Relaxed point defects in TlPO4 (Pnma)

Each is one defect in a periodic cell, named by the atoms that it adds and removes. Nearby atoms may have rearranged, and its site needn't be the most stable one. Unless it was free, the lattice is the bulk crystal's, which may come from another functional.

O in place of one P atom (O65P15Tl16, charge -3), loosely relaxed in r2SCAN+rVV10:
96
Lattice="9.1102 -7.1932 0 -9.1102 -7.1932 0 0 -7.1932 -9.64" pbc="T T T"
Tl 0.007 -14.532 -9.618
P -2.805 -12.608 -9.588
Tl 0.008 -18.114 -9.488
P 6.164 -12.646 -9.522
O -1.393 -19.887 -9.419
Tl 0.076 -7.293 -9.361
O -3.229 -13.937 -9.014
O 5.686 -13.955 -8.889
O -3.049 -11.286 -8.911
O 5.755 -11.345 -8.839
O -1.143 -9.155 -8.606
O -1.208 -16.189 -8.523
O -5.584 -12.473 -8.357
O 3.311 -16.152 -8.213
O 3.191 -9.268 -8.22
O 1.125 -11.367 -8.028
O 1.128 -13.951 -7.855
O 1.299 -7.018 -7.728
Tl -5.08 -14.324 -7.633
O 0.775 -17.732 -7.487
O 3.19 -12.606 -7.481
P 1.646 -12.61 -7.325
Tl -4.632 -10.939 -7.326
O -3.431 -15.99 -7.245
Tl 4.569 -14.469 -7.162
P -1.687 -9.143 -7.158
P -1.879 -16.068 -7.133
Tl 4.609 -10.798 -7.139
O -3.256 -9.162 -7.106
O -7.357 -11.334 -6.944
O -1.357 -14.796 -6.472
O -1.187 -10.41 -6.481
O -1.34 -7.813 -6.494
O -1.664 -17.349 -6.322
O 5.616 -12.656 -6.142
O -3.508 -12.605 -6.14
O 1.227 -12.525 -5.833
O -7.829 -11.962 -5.764
Tl 0.528 -6.94 -5.719
O 3.424 -7.72 -5.553
O 3.374 -14.75 -5.436
O 3.54 -10.322 -5.355
O -5.448 -10.12 -5.353
O 1.402 -9.043 -5.076
O 1.413 -16.168 -5.021
Tl 0.095 -14.343 -4.957
P 2.942 -8.989 -4.873
O -1.301 -5.467 -4.851
P -6.154 -8.896 -4.812
P 6.272 -12.679 -4.732
P -2.906 -12.643 -4.748
O -1.337 -12.632 -4.713
Tl -0.056 -10.743 -4.689
Tl 8.863 -10.662 -4.725
O -3.311 -13.939 -4.046
O -3.236 -11.354 -3.982
O 5.907 -11.352 -4.033
O -3.307 -6.752 -4.036
O -1.26 -9.166 -3.767
O -1.103 -16.028 -3.726
O 1.016 -6.572 -3.556
O 3.333 -8.929 -3.367
O -5.798 -8.837 -3.295
O 1.098 -13.865 -3.099
O 1.254 -11.282 -3.059
O 1.087 -4.026 -3.056
O 3.12 -5.43 -2.85
P 1.547 -5.445 -2.691
Tl -4.701 -10.766 -2.621
O 3.212 -12.665 -2.539
Tl 4.542 -10.786 -2.493
P 1.648 -12.618 -2.425
Tl 4.551 -7.144 -2.381
P -1.641 -9.124 -2.294
P 7.487 -8.937 -2.264
O 5.931 -8.936 -2.23
Tl -4.392 -7.182 -2.203
O -3.21 -9.09 -2.125
O -1.232 -3.134 -1.77
O -1.168 -7.802 -1.697
O -1.147 -10.392 -1.6
O 7.988 -7.739 -1.485
O -3.372 -5.337 -1.412
O -3.457 -12.607 -1.332
O 1.177 -5.647 -1.205
O 1.196 -12.635 -0.947
O -5.642 -10.472 -0.733
O 3.584 -10.213 -0.678
O 3.384 -7.623 -0.665
O -5.635 -7.865 -0.562
O 1.383 -1.97 -0.4
O 1.413 -9.069 -0.289
P -6.208 -9.21 -0.099
P 2.952 -8.962 -0.072
Tl 0.02 -3.711 -0.147
O -1.231 -5.502 -0.001

O in place of one P atom (O65P15Tl16, charge -5), loosely relaxed in r2SCAN+rVV10:
96
Lattice="9.1102 -7.1932 0 -9.1102 -7.1932 0 0 -7.1932 -9.64" pbc="T T T"
Tl -0.063 -14.415 -9.577
P 6.231 -12.617 -9.567
P -2.885 -12.614 -9.531
O -1.304 -12.608 -9.466
O -1.326 -19.804 -9.449
Tl 0.149 -7.203 -9.211
O -3.283 -11.266 -8.993
O -3.296 -13.899 -8.87
O 5.764 -13.92 -8.929
O 5.754 -11.321 -8.922
O -1.233 -9.136 -8.661
O -1.27 -16.148 -8.639
O -5.859 -12.543 -8.265
O 3.269 -16.027 -8.185
O 3.283 -9.295 -8.214
O 1.184 -11.325 -7.938
O 1.131 -17.911 -7.821
O 1.16 -13.903 -7.837
Tl -5.154 -14.335 -7.51
O 1.316 -7.429 -7.484
O 3.238 -12.61 -7.427
Tl -4.914 -10.917 -7.413
P 1.692 -12.59 -7.269
O 0.644 -19.138 -7.245
P -1.814 -16.084 -7.184
O -3.367 -16.026 -7.156
P -1.771 -9.132 -7.204
Tl 4.655 -14.445 -7.149
Tl 4.664 -10.801 -7.135
O -3.335 -9.215 -7.148
O -1.457 -7.781 -6.571
O -1.446 -17.378 -6.466
O -1.27 -14.809 -6.549
O -1.207 -10.37 -6.526
O -3.576 -12.589 -6.203
O 5.718 -12.625 -6.179
O -7.902 -11.979 -5.935
O 1.275 -12.527 -5.776
Tl 0.443 -7.024 -5.538
O 3.413 -14.787 -5.416
O 3.512 -10.396 -5.353
O -5.562 -10.178 -5.419
O 3.517 -7.797 -5.428
O 1.394 -16.133 -5.007
Tl 0.068 -14.319 -4.916
O 1.448 -9.072 -4.921
P -2.924 -12.596 -4.835
O -1.35 -12.581 -4.849
P 2.994 -9.074 -4.789
P -6.17 -8.926 -4.83
O -1.25 -5.508 -4.804
P 6.315 -12.666 -4.739
Tl -0.044 -10.742 -4.735
Tl 8.925 -10.67 -4.704
O -3.257 -13.881 -4.082
O -3.243 -11.294 -4.085
O 5.953 -11.345 -4.052
O -3.301 -6.745 -4.088
O -1.207 -9.043 -3.855
O -1.126 -16.001 -3.743
O 1.077 -6.611 -3.4
O 3.425 -9.032 -3.298
O -5.782 -8.926 -3.322
O 1.171 -13.88 -3.085
O 1.23 -4.038 -3.11
O 1.197 -11.298 -3.023
O 3.171 -5.458 -2.715
P 1.596 -5.431 -2.606
O 3.218 -12.617 -2.489
Tl -4.59 -10.82 -2.537
P 1.651 -12.612 -2.397
P -1.622 -9.022 -2.389
Tl 4.585 -7.185 -2.445
Tl 4.684 -10.815 -2.306
Tl -4.51 -7.21 -2.33
O -3.184 -9.043 -2.226
P 7.567 -8.901 -2.24
O 6.005 -8.907 -2.13
O -1.132 -3.118 -1.806
O -1.143 -10.326 -1.73
O -1.157 -7.73 -1.744
O 8.12 -7.723 -1.487
O -3.355 -12.605 -1.397
O -3.325 -5.466 -1.398
O 1.138 -5.528 -1.129
O 1.198 -12.629 -0.921
O 3.439 -7.572 -0.666
O 3.422 -3.296 -0.735
O 3.432 -10.179 -0.617
O -5.603 -7.886 -0.564
O 1.377 -8.882 -0.281
O 1.4 -1.931 -0.313
P -6.183 -9.211 -0.073
Tl 0.037 -10.786 -0.015
P 2.919 -8.861 -0.049
Tl 0.004 -3.64 -0.042

Tl in place of one O atom (O63P16Tl17, charge +1), loosely relaxed in r2SCAN+rVV10:
96
Lattice="9.1102 -7.1932 0 -9.1102 -7.1932 0 0 -7.1932 -9.64" pbc="T T T"
P -2.953 -12.652 -9.582
P 6.177 -12.521 -9.578
Tl -0.042 -14.355 -9.549
O -1.412 -19.588 -9.36
Tl -8.907 -14.145 -9.279
O -1.414 -12.57 -9.336
O -3.44 -13.952 -8.964
O 5.741 -13.868 -8.978
O -3.566 -11.349 -9.048
O 5.494 -11.274 -9.032
O -1.203 -16.223 -8.616
O -1.244 -9.169 -8.584
O -5.538 -16.211 -8.394
O 3.415 -16.186 -8.29
O 1.191 -18.434 -7.998
O 1.231 -11.357 -8.039
O 1.265 -13.935 -7.923
O -6.087 -12.869 -7.665
P -7.598 -12.628 -7.489
Tl 4.606 -14.398 -7.264
P 1.672 -12.613 -7.28
O 3.228 -12.582 -7.286
Tl -4.701 -10.844 -7.341
Tl 1.346 -8.972 -7.162
P -1.568 -16.186 -7.112
Tl -4.45 -14.422 -7.124
Tl 4.629 -10.801 -7.142
P -1.71 -9.088 -7.119
O -3.254 -9.09 -6.98
O -3.125 -16.215 -6.906
O -1.102 -14.845 -6.557
O -1.223 -7.741 -6.547
O -1.032 -17.451 -6.448
O -1.161 -10.338 -6.41
O -3.406 -12.567 -6.3
O 5.87 -12.519 -6.291
O 0.969 -5.706 -6.113
O 1.108 -12.527 -5.851
O 3.312 -14.968 -5.673
O -5.873 -10.409 -5.636
O 3.274 -10.261 -5.545
O 3.302 -7.713 -5.52
P -6.227 -9.065 -4.978
O 1.329 -16.197 -4.933
Tl 0.102 -14.308 -4.856
P -2.968 -12.574 -4.801
P 6.182 -12.538 -4.777
P 2.969 -8.993 -4.726
Tl -0.105 -7.2 -4.736
O -1.426 -12.622 -4.622
Tl -0.16 -10.759 -4.59
Tl 8.895 -10.624 -4.511
O 1.425 -8.982 -4.519
O -1.385 -5.356 -4.502
O -3.469 -6.676 -4.261
O -3.549 -13.834 -4.19
O -3.399 -11.221 -4.226
O 5.662 -11.241 -4.164
O -1.344 -8.876 -3.864
O -1.214 -15.887 -3.716
O -5.617 -9.054 -3.559
O 3.709 -9.002 -3.394
O 1.258 -11.234 -3.154
O 1.237 -6.671 -3.187
O 1.309 -4.082 -3.221
O 1.265 -13.834 -3.116
O 3.277 -12.511 -2.592
Tl -4.622 -7.194 -2.562
P 1.722 -12.526 -2.481
Tl -4.475 -10.805 -2.469
P 1.672 -5.387 -2.504
O 3.223 -5.403 -2.5
Tl 4.766 -10.776 -2.254
P -1.673 -8.914 -2.34
Tl 4.635 -7.155 -2.317
P 7.589 -8.816 -2.189
O -3.203 -8.914 -2.119
O 6.044 -8.869 -1.957
O -1.149 -10.267 -1.859
O -1.042 -3.058 -1.862
O -1.079 -7.662 -1.715
O -3.271 -12.576 -1.458
O -3.269 -5.464 -1.461
O 8.187 -7.669 -1.425
O 1.072 -5.376 -1.075
O 1.246 -12.456 -1.021
O -5.745 -10.313 -0.882
O 3.308 -10.236 -0.801
O -5.729 -7.688 -0.83
O 3.324 -7.62 -0.704
P -6.124 -9.014 -0.206
O 1.331 -8.942 -0.154
O 1.429 -1.83 -0.159
Tl 0.009 -10.731 -0.114
P 2.892 -8.949 -0.103
Tl -0.015 -3.607 -0.087

Tl in place of one O atom (O63P16Tl17, charge +3), loosely relaxed in r2SCAN+rVV10:
96
Lattice="9.1102 -7.1932 0 -9.1102 -7.1932 0 0 -7.1932 -9.64" pbc="T T T"
P -2.889 -12.593 -9.594
O -1.285 -19.784 -9.489
P 6.244 -12.589 -9.48
Tl -0.308 -17.776 -9.275
Tl -0.305 -7.408 -9.291
O -3.173 -13.917 -8.887
P -7.027 -12.592 -8.918
O -3.165 -11.275 -8.875
O 5.881 -13.9 -8.779
O 5.883 -11.274 -8.784
O -1.284 -15.995 -8.553
O -1.284 -9.184 -8.555
O -5.594 -12.592 -8.409
O 1.417 -18.533 -8.339
O -7.694 -13.846 -8.346
O 3.383 -16.219 -8.223
O 3.381 -8.967 -8.226
O 1.052 -13.895 -7.831
O 1.047 -11.296 -7.839
O 3.129 -12.59 -7.483
Tl -4.477 -14.439 -7.288
Tl 4.464 -14.401 -7.259
P 1.585 -12.592 -7.257
Tl 4.464 -10.78 -7.256
Tl -4.474 -10.743 -7.284
P -1.647 -16.071 -7.029
P -1.645 -9.108 -7.029
O -3.182 -16.232 -6.858
O -3.18 -8.947 -6.857
O -0.94 -17.342 -6.528
O -0.937 -7.838 -6.526
O -1.253 -14.759 -6.391
O -1.251 -10.421 -6.393
O -3.6 -12.592 -6.153
O 5.531 -12.589 -6.115
Tl -7.178 -12.59 -5.747
O 1.249 -12.589 -5.723
O -5.821 -10.319 -5.615
O 3.284 -7.667 -5.62
O 3.362 -14.902 -5.499
O 3.367 -10.275 -5.49
O -1.249 -5.395 -4.976
O 1.316 -16.181 -4.872
P -6.234 -9.02 -4.881
O 1.311 -8.996 -4.874
P 2.871 -8.963 -4.881
P 6.274 -12.59 -4.78
Tl 0.065 -14.311 -4.746
P -3 -12.592 -4.696
Tl 0.061 -10.87 -4.744
O -1.438 -12.592 -4.636
Tl 8.68 -10.547 -4.435
Tl -0.439 -7.441 -4.431
O -3.464 -13.896 -4.058
O -3.461 -11.284 -4.061
O 6.034 -11.278 -4.016
O -3.073 -6.714 -4.024
O -1.36 -15.903 -3.756
O -1.366 -9.281 -3.75
O -5.666 -9.053 -3.437
O 3.432 -8.923 -3.434
O 1.187 -6.67 -3.276
O 1.19 -4.109 -3.266
O 3.276 -12.593 -2.897
O 1.126 -11.304 -2.852
O 1.116 -13.871 -2.847
O 3.167 -5.394 -2.681
Tl 4.568 -10.749 -2.488
Tl -4.529 -7.233 -2.475
P 1.625 -5.393 -2.549
P 1.797 -12.589 -2.45
Tl -4.569 -10.807 -2.322
Tl 4.537 -7.176 -2.317
P -1.688 -9.122 -2.224
P 7.416 -8.867 -2.233
O -3.214 -8.996 -2.006
O 5.889 -8.99 -2.027
O -1.024 -7.799 -1.828
O -1.035 -2.996 -1.827
O -1.222 -10.388 -1.541
O 7.876 -7.598 -1.549
O -3.591 -5.394 -1.335
O 5.646 -5.398 -1.26
O 1.16 -5.396 -1.088
O 1.823 -12.586 -0.829
O 3.403 -10.235 -0.746
O -5.718 -7.752 -0.749
O 3.357 -7.619 -0.611
O 3.359 -3.175 -0.618
O 1.333 -8.967 -0.156
O 1.33 -1.837 -0.157
P -6.223 -9.017 -0.068
P 2.89 -8.974 -0.064
O -1.33 -5.401 -0.14
Tl 0.038 -7.156 -0.03
Tl 0.028 -3.641 -0.031

Tl in place of one O atom (O63P16Tl17, charge +5), loosely relaxed in r2SCAN+rVV10:
96
Lattice="9.1102 -7.1932 0 -9.1102 -7.1932 0 0 -7.1932 -9.64" pbc="T T T"
P 6.202 -12.605 -9.505
O -1.358 -19.766 -9.29
Tl -0.349 -17.735 -9.202
Tl -0.374 -7.397 -9.162
O -3.236 -11.246 -9.111
O -3.233 -13.89 -9.05
O 5.65 -11.278 -8.984
O 5.71 -13.924 -8.921
P -7.135 -12.567 -8.807
O -1.323 -15.918 -8.547
O -1.353 -9.222 -8.536
O 1.375 -18.472 -8.259
O 3.362 -16.115 -8.31
O -5.665 -12.575 -8.345
O 3.424 -8.993 -8.328
O -7.769 -13.815 -8.214
O 1.081 -13.86 -7.851
O 1.087 -11.26 -7.829
Tl -4.572 -10.665 -7.606
Tl -4.551 -14.461 -7.5
O 3.142 -12.565 -7.361
Tl 4.477 -14.373 -7.213
P 1.586 -12.566 -7.235
Tl 4.507 -10.773 -7.241
P -1.68 -16.002 -7.025
P -1.711 -9.156 -7.009
O -3.228 -16.139 -6.87
O -3.261 -9.021 -6.858
O -1.029 -17.315 -6.555
O -1.058 -7.847 -6.526
O -1.251 -14.719 -6.349
O 5.641 -12.581 -6.266
O -1.278 -10.443 -6.349
O -3.722 -12.617 -6.15
O 1.199 -12.576 -5.704
O -5.916 -10.441 -5.734
O 3.294 -15.054 -5.57
O 3.383 -10.01 -5.624
O 3.161 -7.422 -5.626
Tl -5.846 -12.482 -4.968
P -6.271 -9.128 -4.875
O 1.3 -8.951 -4.883
P 2.845 -8.814 -4.873
O -1.272 -5.408 -4.924
O 1.289 -16.262 -4.804
P 6.245 -12.596 -4.845
Tl 0.093 -14.313 -4.716
P -3.013 -12.65 -4.693
Tl 0.071 -10.851 -4.708
O -1.494 -12.572 -4.605
Tl 8.67 -10.575 -4.494
Tl -0.401 -7.419 -4.485
O -3.217 -6.729 -4.166
O -3.542 -13.964 -4.112
O -3.705 -11.413 -4.07
O 5.919 -11.271 -4.149
O -1.333 -15.9 -3.754
O -1.342 -9.274 -3.723
O 1.282 -4.481 -3.727
O -5.618 -9.218 -3.494
O 3.475 -8.817 -3.473
O 1.23 -6.915 -3.18
O 1.093 -13.865 -2.811
O 3.24 -12.581 -2.765
O 1.085 -11.298 -2.8
O 3.201 -5.486 -2.716
P 1.613 -5.545 -2.632
Tl 4.571 -10.77 -2.509
Tl -4.552 -7.24 -2.529
P 1.745 -12.581 -2.36
P -1.67 -9.082 -2.205
P 7.506 -8.917 -2.226
Tl 4.726 -7.264 -2.194
Tl -4.423 -10.81 -2.107
O 5.976 -9.099 -1.988
O -3.215 -8.966 -2.02
O -0.885 -3.046 -1.916
O -1.059 -7.74 -1.823
O -1.248 -10.343 -1.478
O 7.918 -7.666 -1.487
O -3.399 -5.414 -1.543
O -3.284 -12.627 -1.383
O 1.097 -5.3 -1.237
O 3.371 -10.19 -0.796
O -5.78 -7.742 -0.828
O 3.22 -7.574 -0.753
O 3.145 -3.166 -0.754
O 1.706 -12.585 -0.733
O 1.273 -8.951 -0.173
P -6.296 -8.995 -0.131
P 2.823 -8.924 -0.145
P -2.855 -5.394 -0.096
O -1.289 -5.373 -0.051
O 1.266 -1.763 -0.082
Tl 0.035 -7.126 -0.033
Tl 0.038 -3.608 -0.002

Tl in place of one O atom (O63P16Tl17, charge +4, atomic moments summing to 0.8 μB), loosely relaxed in r2SCAN+rVV10:
96
Lattice="9.1102 -7.1932 0 -9.1102 -7.1932 0 0 -7.1932 -9.64" pbc="T T T"
Tl 0.05 -10.811 -9.639
P 6.194 -12.602 -9.544
O -1.358 -19.77 -9.331
Tl -0.317 -17.771 -9.225
Tl -0.345 -7.386 -9.16
O -3.247 -11.251 -9.086
O -3.23 -13.905 -9.044
O 5.661 -11.282 -8.987
O 5.715 -13.918 -8.937
P -7.107 -12.579 -8.81
O -1.31 -15.97 -8.529
O -1.336 -9.212 -8.53
O -5.635 -12.586 -8.392
O 3.434 -16.146 -8.339
O 3.459 -9.005 -8.345
O 1.394 -18.494 -8.245
O -7.743 -13.824 -8.2
O 1.057 -13.883 -7.814
O 1.074 -11.281 -7.819
Tl -4.504 -14.465 -7.453
Tl -4.518 -10.697 -7.493
O 3.129 -12.589 -7.39
Tl 4.489 -10.792 -7.263
Tl 4.482 -14.382 -7.238
P 1.578 -12.584 -7.221
P -1.673 -16.045 -7.007
P -1.684 -9.143 -7.003
O -3.217 -16.201 -6.86
O -3.225 -8.983 -6.839
O -0.996 -17.333 -6.512
O -0.997 -7.851 -6.521
O -1.277 -14.742 -6.353
O -1.272 -10.441 -6.355
O 5.656 -12.584 -6.25
O -3.631 -12.583 -6.243
O -5.896 -10.283 -5.758
O 1.195 -12.582 -5.692
O 3.216 -7.686 -5.732
O 3.277 -14.907 -5.554
O 3.298 -10.264 -5.585
Tl -6.223 -12.553 -5.198
P -6.273 -9.017 -4.898
P 2.855 -8.976 -4.906
O -1.24 -5.409 -4.924
O 1.286 -16.187 -4.811
P -3.06 -12.598 -4.756
P 6.277 -12.595 -4.841
O 1.302 -9.014 -4.827
Tl 0.046 -14.298 -4.704
Tl 0.036 -10.879 -4.686
O -1.524 -12.582 -4.589
Tl -0.387 -7.434 -4.465
Tl 8.661 -10.55 -4.439
O -3.617 -13.907 -4.188
O -3.669 -11.328 -4.153
O 5.968 -11.269 -4.13
O -3.177 -6.72 -4.14
O -1.363 -15.884 -3.716
O -1.356 -9.264 -3.724
O -5.611 -9.104 -3.511
O 3.519 -8.922 -3.517
O 1.241 -4.229 -3.453
O 1.261 -6.744 -3.293
O 1.095 -13.87 -2.813
O 3.242 -12.582 -2.75
O 1.079 -11.307 -2.789
O 3.194 -5.411 -2.68
P 1.63 -5.438 -2.572
Tl 4.6 -10.774 -2.489
Tl -4.551 -7.234 -2.527
P 1.746 -12.589 -2.357
Tl 4.641 -7.222 -2.299
Tl -4.469 -10.801 -2.236
P -1.672 -9.082 -2.201
P 7.464 -8.888 -2.187
O -3.209 -8.962 -2.001
O 5.934 -9.037 -1.962
O -0.965 -3.029 -1.853
O -1.024 -7.751 -1.822
O -1.231 -10.343 -1.49
O 7.917 -7.641 -1.466
O -3.397 -5.413 -1.521
O -3.305 -12.619 -1.41
O 1.112 -5.371 -1.147
O 3.332 -10.239 -0.817
O -5.789 -7.729 -0.826
O 3.227 -7.619 -0.789
O 3.176 -3.153 -0.789
O 1.683 -12.602 -0.729
P 2.847 -8.958 -0.15
P -6.272 -8.999 -0.139
O 1.292 -8.967 -0.131
P -2.858 -5.395 -0.07
O 1.284 -1.78 -0.075
Tl 0.036 -7.148 -0.002
O -1.293 -5.381 -0.029

P in place of one O atom (O63P17Tl16, charge +1), loosely relaxed in r2SCAN+rVV10:
96
Lattice="9.1102 -7.1932 0 -9.1102 -7.1932 0 0 -7.1932 -9.64" pbc="T T T"
P 6.23 -12.631 -9.585
O -1.334 -19.741 -9.381
Tl -0.129 -14.492 -9.443
Tl -0.041 -7.181 -9.384
O -3.319 -11.262 -9.257
O 5.861 -13.982 -8.969
O -3.284 -13.871 -8.98
O 5.568 -11.383 -9.01
O -1.181 -16.25 -8.581
O -1.086 -8.967 -8.547
O 3.419 -16.295 -8.299
O 3.456 -8.955 -8.273
O 1.196 -18.268 -7.956
O -5.763 -12.435 -7.959
O 1.016 -11.392 -7.962
O 1.261 -14.002 -7.858
O -7.965 -13.632 -7.6
Tl 4.434 -14.379 -7.487
O 3.169 -12.541 -7.412
P -7.231 -12.321 -7.426
Tl -4.287 -10.754 -7.431
Tl -4.579 -14.36 -7.346
P 1.609 -12.634 -7.297
P -1.661 -16.19 -7.097
Tl 4.62 -10.796 -7.135
P -1.595 -8.982 -7.095
O -3.229 -16.148 -7.029
O -3.172 -8.935 -7.049
O -1.184 -14.843 -6.542
O -1.259 -10.33 -6.464
O -1.265 -17.454 -6.384
O -1.093 -7.728 -6.396
O 5.731 -12.647 -6.314
O -3.467 -12.519 -6.284
O 1.159 -12.605 -5.807
O -5.979 -10.34 -5.713
O 3.156 -10.208 -5.677
O 3.64 -15.022 -5.617
O 3.271 -7.602 -5.633
P -6.744 -11.82 -5.302
O 1.356 -15.944 -5.122
Tl 0.131 -10.817 -4.916
P -6.26 -8.913 -4.949
O 1.266 -8.891 -4.86
P 2.832 -8.901 -4.949
P 6.162 -12.625 -4.833
P -3.011 -12.537 -4.786
Tl -0.196 -14.347 -4.708
Tl -9.009 -10.782 -4.71
O -1.392 -5.378 -4.661
O -1.466 -12.481 -4.638
Tl -0.414 -7.353 -4.376
O 5.561 -11.344 -4.25
O -3.415 -13.905 -4.24
O -3.319 -6.765 -4.169
O -3.645 -11.312 -4.137
O -1.36 -9.251 -3.779
O -1.063 -16.243 -3.701
O -5.777 -9.086 -3.512
O 3.442 -8.957 -3.526
O 1.218 -6.437 -3.374
O 1.157 -13.928 -3.118
O 0.976 -11.337 -2.981
O 3.142 -12.567 -2.66
Tl -4.676 -7.22 -2.584
Tl 4.517 -7.212 -2.528
O 1.061 -4.035 -2.461
P 1.597 -12.63 -2.448
Tl 4.661 -10.828 -2.383
O 3.196 -5.405 -2.44
P -1.735 -9.111 -2.275
O 5.918 -8.951 -2.288
P 1.64 -5.444 -2.28
Tl -4.456 -10.871 -2.185
P 7.48 -8.973 -2.244
O -3.274 -8.968 -2.107
O -1.033 -7.842 -1.8
O -1.396 -10.409 -1.563
O 7.979 -7.692 -1.613
O -3.336 -5.53 -1.576
O -1.337 -3.098 -1.544
O -3.28 -12.675 -1.447
O 1.219 -12.691 -0.936
O 1.268 -5.871 -0.862
O 3.316 -10.347 -0.825
O -5.686 -7.673 -0.758
O -5.87 -10.282 -0.728
O 3.533 -7.751 -0.691
O 1.388 -8.968 -0.255
Tl 0.225 -3.684 -0.235
Tl 0.115 -10.825 -0.147
P 2.937 -9.035 -0.144
P -6.189 -8.938 -0.079
P -2.846 -5.435 -0.107
O 1.361 -1.702 -0.085
O -1.292 -5.438 -0.007

P in place of one O atom (O63P17Tl16, charge -1), relaxed in r2SCAN+rVV10:
96
Lattice="9.1102 -7.1932 0 -9.1102 -7.1932 0 0 -7.1932 -9.64" pbc="T T T"
O -1.359 -19.779 -9.551
P -2.825 -12.588 -9.633
P 6.191 -12.588 -9.606
O -3.164 -13.891 -8.914
O 5.775 -13.891 -8.936
O -3.166 -11.288 -8.91
O 5.77 -11.289 -8.931
O -0.999 -16.185 -8.555
O -0.996 -8.993 -8.551
O 3.276 -16.193 -8.198
O 3.274 -8.99 -8.197
O 1.105 -18.482 -7.923
O -8.001 -13.888 -7.926
O -5.845 -12.586 -7.888
O 0.975 -13.903 -7.769
O 0.971 -11.278 -7.765
P -7.357 -12.587 -7.469
O 3.093 -12.587 -7.546
O -3.216 -16.211 -7.262
Tl -4.51 -14.4 -7.346
Tl 4.523 -14.36 -7.281
Tl -4.504 -10.775 -7.336
Tl 4.527 -10.816 -7.273
O -3.215 -8.959 -7.261
P 1.558 -12.59 -7.248
P -1.653 -16.209 -7.148
P -1.652 -8.967 -7.146
O -1.35 -14.877 -6.453
O -1.358 -10.302 -6.451
O -1.277 -17.472 -6.425
O -1.269 -7.708 -6.421
O -3.533 -12.59 -6.23
O 5.558 -12.589 -6.182
O 1.281 -12.591 -5.716
O -5.58 -10.199 -5.557
O 3.524 -7.78 -5.565
O 3.533 -14.802 -5.452
O 3.542 -10.369 -5.444
P -7.256 -12.584 -5.3
O 1.433 -16.096 -5.179
O 1.434 -9.083 -5.178
Tl 0.002 -14.404 -4.885
Tl 0.002 -10.778 -4.888
P 2.962 -9.053 -4.933
P -6.149 -8.924 -4.934
P -2.936 -12.592 -4.797
O -1.382 -12.591 -4.798
P 6.17 -12.593 -4.754
O -1.413 -5.4 -4.778
Tl 0.112 -3.646 -4.753
Tl 0.117 -7.148 -4.749
O -3.355 -13.895 -4.128
O -3.355 -11.292 -4.123
O 5.763 -11.29 -4.062
O -3.352 -6.706 -4.071
O -0.982 -16.272 -3.721
O -0.979 -8.908 -3.722
O -5.837 -8.994 -3.411
O 3.275 -8.977 -3.412
O 1.021 -13.891 -3.066
O 1.028 -11.281 -3.068
O 3.107 -12.59 -2.708
P 1.562 -12.587 -2.49
Tl -4.599 -10.797 -2.473
Tl 4.508 -10.794 -2.461
O -3.229 -9.017 -2.461
O 5.881 -8.963 -2.456
Tl -4.597 -7.185 -2.453
Tl 4.517 -7.179 -2.464
O 0.986 -6.701 -2.506
O 3.13 -5.394 -2.537
O 0.986 -4.089 -2.512
P -1.675 -8.997 -2.338
P 7.435 -8.985 -2.336
P 1.622 -5.393 -2.062
O -1.301 -10.342 -1.711
O 7.81 -7.637 -1.714
O -1.382 -7.762 -1.514
O -1.381 -3.023 -1.508
O -3.452 -12.586 -1.413
O -3.52 -5.393 -1.372
O 1.212 -12.587 -0.975
O -5.594 -10.263 -0.656
O 3.514 -7.717 -0.651
O 3.527 -10.315 -0.631
O -5.581 -7.667 -0.624
O 1.531 -5.391 -0.508
O 1.422 -9.024 -0.331
O 1.423 -1.766 -0.332
P -6.152 -8.974 -0.072
P 2.958 -9.01 -0.073
Tl 0.09 -7.2 -0.061
O -1.272 -5.393 -0.113
Tl 0.091 -3.588 -0.057
Tl -0.03 -10.766 -0.048
Tl 9.079 -7.216 -0.046
